Relaxed crystal structures

ThURh2 (F-43m), relaxed in PBE:
{"group": "F-43m", "cell": {"a": 6.715}, "sites": [["U", "4a", 0, 0, 0], ["Th", "4c", 0.25, 0.25, 0.25], ["Rh", "4b", 0.5, 0.5, 0.5], ["Rh", "4d", 0.75, 0.75, 0.75]]}

PaUZn2 (F-43m), relaxed in PBE:
{"group": "F-43m", "cell": {"a": 6.874}, "sites": [["U", "4a", 0, 0, 0], ["Pa", "4c", 0.25, 0.25, 0.25], ["Zn", "4b", 0.5, 0.5, 0.5], ["Zn", "4d", 0.75, 0.75, 0.75]]}
